Relaxed surfaces of Hg2WO4 (C2/c)

Miller indices refer to the conventional cell with roughly a = 8.8 Å, b = 11.8 Å, c = 5.0 Å, beta = 114.9°. A slab's termination, or an adsorbate's site, needn't be the most stable one. Unless it was free, the lattice is the bulk crystal's, which may come from another functional.

A (010) slab (8 Hg, 16 O and 4 W atoms), relaxed in r2SCAN:
28
Lattice="4.9343 0 0 -1.2205 7.9709 0 0 0 25.0666" pbc="T T F"
O 4.452 1.148 7.369
O 1.729 6.823 7.369
Hg 1.061 2.773 8.29
Hg 0.186 5.198 8.29
W 3.701 0 8.449
O 2.209 1.058 9.042
O -0.962 6.912 9.042
O 4.696 1.071 10.183
O 1.485 6.9 10.183
W 1.234 0 10.752
Hg 3.657 2.841 10.912
Hg 2.524 5.129 10.912
O 2.013 1.129 11.857
O -0.767 6.842 11.857
O -0.156 2.856 13.21
O 1.403 5.115 13.21
Hg 3.134 1.144 14.155
Hg 3.047 6.827 14.155
W 0.623 3.985 14.315
O 2.095 2.914 14.884
O 4.086 5.056 14.884
O -0.352 2.927 16.025
O 1.599 5.044 16.025
W 3.091 3.985 16.618
Hg 0.796 1.212 16.777
Hg 0.451 6.759 16.777
O 2.339 2.838 17.698
O 3.842 5.133 17.698

A (22-1) slab (16 Hg, 32 O and 8 W atoms), relaxed in r2SCAN:
56
Lattice="7.3055 0 0 2.784 9.6781 0 0 0 27.5168" pbc="T T F"
O 3.972 6.994 7.351
O 5.898 2.478 8.137
O 8.186 4.027 8.342
Hg 5.665 0.393 8.558
O 6.276 5.938 8.702
Hg 3.006 2.855 8.815
O 4.375 4.507 8.828
Hg 7.661 7.618 8.783
W 6.527 4.022 8.895
W 4.149 6.443 8.957
Hg 2.207 0.448 9.252
O 2.467 6.45 9.544
O 4.843 8.038 9.764
O 7.337 0.685 10.603
O 6.637 3.697 10.612
O 4.725 6.015 11.197
O 7.083 7.604 11.387
Hg 4.487 3.992 11.944
W 5.401 7.631 11.903
Hg 1.863 6.288 11.968
O 5.127 9.533 11.996
O 3.2 8.03 12.185
W 0.14 0.231 12.3
Hg 3.633 1.599 12.259
Hg 8.259 3.955 12.514
O 5.754 0.274 12.796
O 0.817 1.834 13.072
O 5.515 7.193 13.605
O 6.092 4.121 13.912
O 3.485 9.48 14.444
O 3.07 1.363 14.721
Hg 3.349 7.36 15.003
W 1.378 1.405 15.217
Hg 5.191 0.037 15.258
O 1.101 3.285 15.332
O 6.48 1.782 15.521
Hg 2.438 5.027 15.549
W 6.207 3.684 15.614
Hg 7.12 7.322 15.572
O 4.524 3.71 16.129
O 6.883 5.299 16.32
O 1.487 0.951 16.914
O 4.97 7.617 16.905
O 6.764 3.277 17.753
O 1.835 4.865 17.973
Hg 6.616 1.189 18.265
W 7.459 4.871 18.56
W 5.08 7.293 18.622
Hg 3.946 3.696 18.734
O 7.233 6.808 18.689
Hg 8.601 8.46 18.702
O 5.331 5.376 18.815
Hg 3.158 1.243 18.959
O 3.421 7.288 19.174
O 5.709 8.836 19.38
O 7.636 4.321 20.166

A (24-1) slab (20 Hg, 40 O and 10 W atoms), relaxed in r2SCAN with the first 28 atoms held:
70
Lattice="9.8002 0 0 -1.0236 10.0184 0 0 0 28.0777" pbc="T T F"
O 1.85 7.759 11.886
O 7.458 0.437 12.044
Hg 3.431 2.376 12.026
W 2.788 6.104 12.034
O 4.438 6.706 12.138
O -0.536 9.031 12.145
Hg 2.323 9.85 12.282
Hg 6.562 6.242 13.459
O -0.38 7.061 13.596
O 4.446 9.387 13.603
Hg 6.477 3.698 13.715
O 2.45 5.637 13.696
W 6.097 9.988 13.706
O 7.034 8.333 13.855
O 9.254 0.423 14.223
O 4.039 3.119 14.381
Hg 0.012 5.058 14.363
W -0.632 8.786 14.371
O 6.869 1.695 14.482
O 1.018 9.388 14.475
Hg -0.073 2.514 14.619
Hg 3.142 8.924 15.796
O 2.051 2.05 15.94
O 6.001 9.743 15.933
W 3.701 2.652 16.044
O 8.831 8.319 16.033
Hg 3.058 6.38 16.052
O 4.639 0.997 16.192
O 3.431 5.232 7.328
Hg 3.709 0.913 8.855
O 1.602 3.983 8.902
W 3.208 4.705 8.935
O 4.185 2.972 9.015
O 6.386 1.625 9.054
Hg 2.363 8.387 9.145
O 5.306 5.002 9.473
Hg 5.799 9.632 9.643
O 7.796 3.916 9.744
O 0.05 7.82 9.73
W 6.168 3.293 9.808
O 2.905 6.396 9.791
Hg 5.831 7.066 9.833
Hg 0.218 3.537 10.734
O 3.077 4.388 11.268
O 7.848 6.7 11.254
W -0.29 7.288 11.362
Hg 0.096 1.05 11.451
O 5.854 2.946 11.496
O 0.655 5.646 11.482
O 5.833 3.11 16.596
O 0.635 5.81 16.582
Hg 6.393 7.706 16.627
W 6.779 1.468 16.716
O 8.44 2.056 16.824
O 3.411 4.368 16.809
Hg 6.271 5.219 17.344
Hg 0.657 1.69 18.245
O 6.439 0.936 18.348
O 3.583 2.36 18.287
O 8.493 4.839 18.334
W 0.321 5.463 18.27
Hg -0.334 9.142 18.435
O 1.183 3.754 18.605
Hg 4.125 0.369 18.933
O 0.103 7.13 19.024
W 3.281 4.051 19.142
O 2.304 5.784 19.063
O 4.887 4.773 19.176
Hg 2.78 7.843 19.222
O 3.058 3.524 20.75

A (13-1) slab (16 Hg, 32 O and 8 W atoms), relaxed in r2SCAN:
56
Lattice="8.0638 0 0 -2.9116 9.3577 0 0 0 27.0153" pbc="T T F"
Hg 3.426 2.309 7.278
Hg 5.583 0.961 7.403
O 1.762 3.561 7.384
O 4.365 9.151 7.715
O -0.567 2.239 8.477
O -0.33 5.017 8.453
W 0.617 3.61 8.805
W 0.257 0.277 9.157
O 1.649 1.557 9.308
O -1.654 8.206 9.277
Hg 3.772 5.397 10.011
O 1.913 4.242 10.082
Hg -1.791 6.007 10.18
O 2.307 7.383 10.429
Hg 3.475 1.684 10.537
O 7.336 0.303 10.61
O -0.237 3.401 10.778
Hg 5.884 2.438 10.949
O 0.052 6.015 11.462
O 0.274 8.838 11.584
W 1.291 7.412 11.842
W 1.002 4.061 12.091
O 1.994 2.629 12.37
O 2.238 5.439 12.474
O 2.56 8.065 13.124
Hg 4.465 9.066 13.097
Hg 1.734 0.356 13.538
O 5.943 1.831 13.513
O -0.044 4.065 13.502
Hg 4.165 5.54 13.477
Hg -1.478 6.188 13.918
O 0.427 7.189 13.892
O 3.66 0.457 14.542
O 3.905 3.267 14.645
W 4.897 1.835 14.924
W 1.697 7.841 15.173
O 2.713 6.416 15.431
O 2.936 9.239 15.553
Hg 0.015 3.458 16.066
O 6.136 2.495 16.238
O -1.437 5.593 16.405
Hg 2.424 4.212 16.479
O 0.68 7.871 16.587
Hg 4.779 9.247 16.836
O 3.986 1.654 16.933
Hg 2.127 0.499 17.005
O 4.25 4.339 17.707
O 4.641 7.047 17.739
W 5.642 5.619 17.859
W 5.282 2.286 18.21
O 6.466 3.657 18.538
O 6.229 0.879 18.562
O -1.377 6.103 19.301
O 4.137 2.335 19.631
Hg 0.316 4.935 19.612
Hg 2.473 3.587 19.738
